Relaxed surfaces of BaN39Ti30Mo6 (P-31m)

Miller indices refer to the conventional cell with roughly a = 5.1 Å, c = 33.8 Å. A slab's termination, or an adsorbate's site, needn't be the most stable one. Unless it was free, the lattice is the bulk crystal's, which may come from another functional.

A (0001) slab with Ba beyond the crystal's formula (Ba2Mo6N39Ti30), relaxed in PBEsol:
77
Lattice="5.1042 0 0 -2.5521 4.4204 0 0 0 49.5159" pbc="T T F"
Ba 0 0 8.2
N 3.4 0 9.979
N 0.852 1.476 9.979
N -1.7 2.944 9.979
Mo 1.708 0 11.185
Mo -0.854 1.479 11.185
Mo 1.698 2.941 11.185
N 3.405 0 12.492
N 0.849 1.471 12.492
N -1.703 2.949 12.492
Ti 0 0 13.829
Ti 2.552 1.473 13.833
Ti 0 2.947 13.833
N 1.701 0 14.973
N -0.851 1.473 14.973
N 1.701 2.947 14.973
Ti 3.403 0 16.188
Ti 0.85 1.473 16.188
Ti -1.702 2.947 16.188
N 0 0 17.433
N 2.552 1.473 17.433
N 0 2.947 17.433
Ti 1.701 0 18.668
Ti -0.851 1.474 18.668
Ti 1.701 2.947 18.668
N 3.403 0 19.871
N 0.851 1.474 19.871
N -1.701 2.947 19.871
Ti 0 0 21.085
Ti 2.552 1.473 21.085
Ti 0 2.947 21.085
N 1.701 0 22.316
N -0.851 1.473 22.316
N 1.701 2.947 22.316
Ti 3.403 0 23.546
Ti 0.851 1.473 23.546
Ti -1.701 2.947 23.546
N 0 0 24.758
N 2.552 1.473 24.758
N 0 2.947 24.758
Ti 1.701 0 25.97
Ti -0.851 1.473 25.97
Ti 1.701 2.947 25.97
N 3.403 0 27.2
N 0.851 1.473 27.2
N -1.701 2.947 27.2
Ti 0 0 28.431
Ti 2.552 1.473 28.431
Ti 0 2.947 28.431
N 1.701 0 29.645
N -0.851 1.474 29.645
N 1.701 2.947 29.645
Ti 3.403 0 30.848
Ti 0.851 1.474 30.848
Ti -1.701 2.947 30.848
N 0 0 32.082
N 2.552 1.473 32.083
N 0 2.947 32.083
Ti 1.701 0 33.328
Ti -0.85 1.473 33.328
Ti 1.702 2.947 33.328
N 3.403 0 34.543
N 0.851 1.473 34.543
N -1.701 2.947 34.543
Ti 0 0 35.687
Ti 2.552 1.473 35.683
Ti 0 2.947 35.683
N 1.699 0 37.024
N -0.849 1.471 37.024
N 1.703 2.949 37.024
Mo 3.397 0 38.331
Mo 0.854 1.479 38.331
Mo -1.698 2.941 38.331
N 1.704 0 39.537
N -0.852 1.476 39.537
N 1.7 2.944 39.537
Ba 0 0 41.316

A (0001) slab with Ba2N4 beyond the crystal's formula (Ba4Mo12N82Ti60), relaxed in PBEsol:
158
Lattice="5.1042 0 0 0 8.8407 0 0 0 58.7396" pbc="T T F"
N 0.042 7.67 8.697
N 0.041 7.935 9.781
Ba 2.55 4.422 12.826
Ba 0.002 8.823 12.809
N 0.857 1.481 14.592
N 3.406 2.944 14.592
N 0.847 4.42 14.593
N 3.405 5.897 14.593
N 0.855 7.358 14.594
N 3.395 8.839 14.592
Mo 1.709 0 15.8
Mo 4.252 1.478 15.797
Mo 1.699 2.94 15.802
Mo 4.261 4.42 15.801
Mo 1.699 5.899 15.803
Mo 4.251 7.361 15.8
N 3.407 0 17.107
N 0.849 1.47 17.108
N 3.403 2.948 17.107
N 0.854 4.42 17.109
N 3.403 5.891 17.108
N 0.85 7.37 17.108
Ti 0.001 0 18.442
Ti 2.553 1.473 18.445
Ti 0.001 2.946 18.446
Ti 2.553 4.42 18.442
Ti 0.001 5.893 18.446
Ti 2.553 7.367 18.446
N 1.702 0 19.587
N 4.254 1.473 19.587
N 1.702 2.946 19.587
N 4.254 4.42 19.587
N 1.702 5.893 19.587
N 4.254 7.367 19.587
Ti 3.404 0 20.801
Ti 0.851 1.473 20.801
Ti 3.404 2.947 20.801
Ti 0.852 4.42 20.801
Ti 3.404 5.893 20.801
Ti 0.851 7.367 20.801
N 0.001 0 22.047
N 2.553 1.473 22.047
N 0.001 2.947 22.047
N 2.553 4.42 22.047
N 0.001 5.894 22.047
N 2.553 7.367 22.047
Ti 1.702 0 23.281
Ti 4.254 1.473 23.281
Ti 1.702 2.947 23.281
Ti 4.254 4.42 23.281
Ti 1.702 5.894 23.281
Ti 4.254 7.367 23.281
N 3.403 0 24.484
N 0.851 1.473 24.484
N 3.403 2.947 24.484
N 0.851 4.42 24.484
N 3.403 5.894 24.484
N 0.851 7.367 24.484
Ti 0.001 0 25.697
Ti 2.553 1.473 25.697
Ti 0.001 2.947 25.697
Ti 2.553 4.42 25.697
Ti 0.001 5.894 25.697
Ti 2.553 7.367 25.697
N 1.702 0 26.929
N 4.254 1.473 26.929
N 1.702 2.947 26.929
N 4.254 4.42 26.929
N 1.702 5.894 26.929
N 4.254 7.367 26.929
Ti 3.403 0 28.159
Ti 0.85 1.473 28.159
Ti 3.402 2.947 28.159
Ti 0.85 4.42 28.159
Ti 3.402 5.894 28.159
Ti 0.85 7.367 28.159
N 0 0 29.37
N 2.552 1.473 29.37
N 0 2.947 29.37
N 2.552 4.42 29.37
N 0 5.894 29.37
N 2.552 7.367 29.37
Ti 1.702 0 30.581
Ti 4.254 1.473 30.581
Ti 1.702 2.947 30.581
Ti 4.254 4.42 30.581
Ti 1.702 5.894 30.581
Ti 4.254 7.367 30.581
N 3.403 0 31.811
N 0.85 1.474 31.811
N 3.403 2.947 31.811
N 0.851 4.42 31.811
N 3.403 5.894 31.811
N 0.85 7.367 31.811
Ti 5.104 0 33.043
Ti 2.551 1.474 33.042
Ti 5.104 2.947 33.042
Ti 2.551 4.421 33.043
Ti 5.104 5.894 33.042
Ti 2.552 7.367 33.042
N 1.701 0 34.255
N 4.253 1.474 34.255
N 1.701 2.947 34.255
N 4.253 4.421 34.255
N 1.701 5.894 34.255
N 4.253 7.367 34.255
Ti 3.402 0 35.458
Ti 0.85 1.474 35.458
Ti 3.403 2.947 35.458
Ti 0.85 4.421 35.458
Ti 3.403 5.894 35.458
Ti 0.85 7.367 35.458
N 5.103 0 36.692
N 2.551 1.474 36.693
N 5.103 2.947 36.693
N 2.551 4.421 36.692
N 5.103 5.894 36.693
N 2.551 7.368 36.693
Ti 1.7 0 37.938
Ti 4.253 1.473 37.938
Ti 1.701 2.948 37.938
Ti 4.252 4.421 37.939
Ti 1.701 5.894 37.938
Ti 4.253 7.368 37.939
N 3.402 0 39.152
N 0.85 1.474 39.152
N 3.402 2.947 39.152
N 0.85 4.421 39.152
N 3.402 5.894 39.152
N 0.85 7.368 39.152
Ti 5.103 0 40.298
Ti 2.551 1.474 40.294
Ti 5.104 2.947 40.294
Ti 2.551 4.421 40.298
Ti 5.103 5.894 40.294
Ti 2.551 7.368 40.294
N 1.698 0 41.633
N 4.255 1.471 41.631
N 1.701 2.95 41.631
N 4.25 4.421 41.631
N 1.701 5.893 41.632
N 4.255 7.371 41.632
Mo 3.396 0 42.94
Mo 0.853 1.479 42.939
Mo 3.405 2.942 42.937
Mo 0.843 4.421 42.939
Mo 3.405 5.901 42.938
Mo 0.852 7.362 42.942
N 1.709 0.002 44.147
N 4.249 1.482 44.145
N 1.699 2.944 44.147
N 4.258 4.421 44.146
N 1.698 5.897 44.148
N 4.247 7.359 44.148
Ba 5.102 0.018 45.93
Ba 2.554 4.419 45.913
N 5.063 0.906 48.959
N 5.063 1.171 50.043
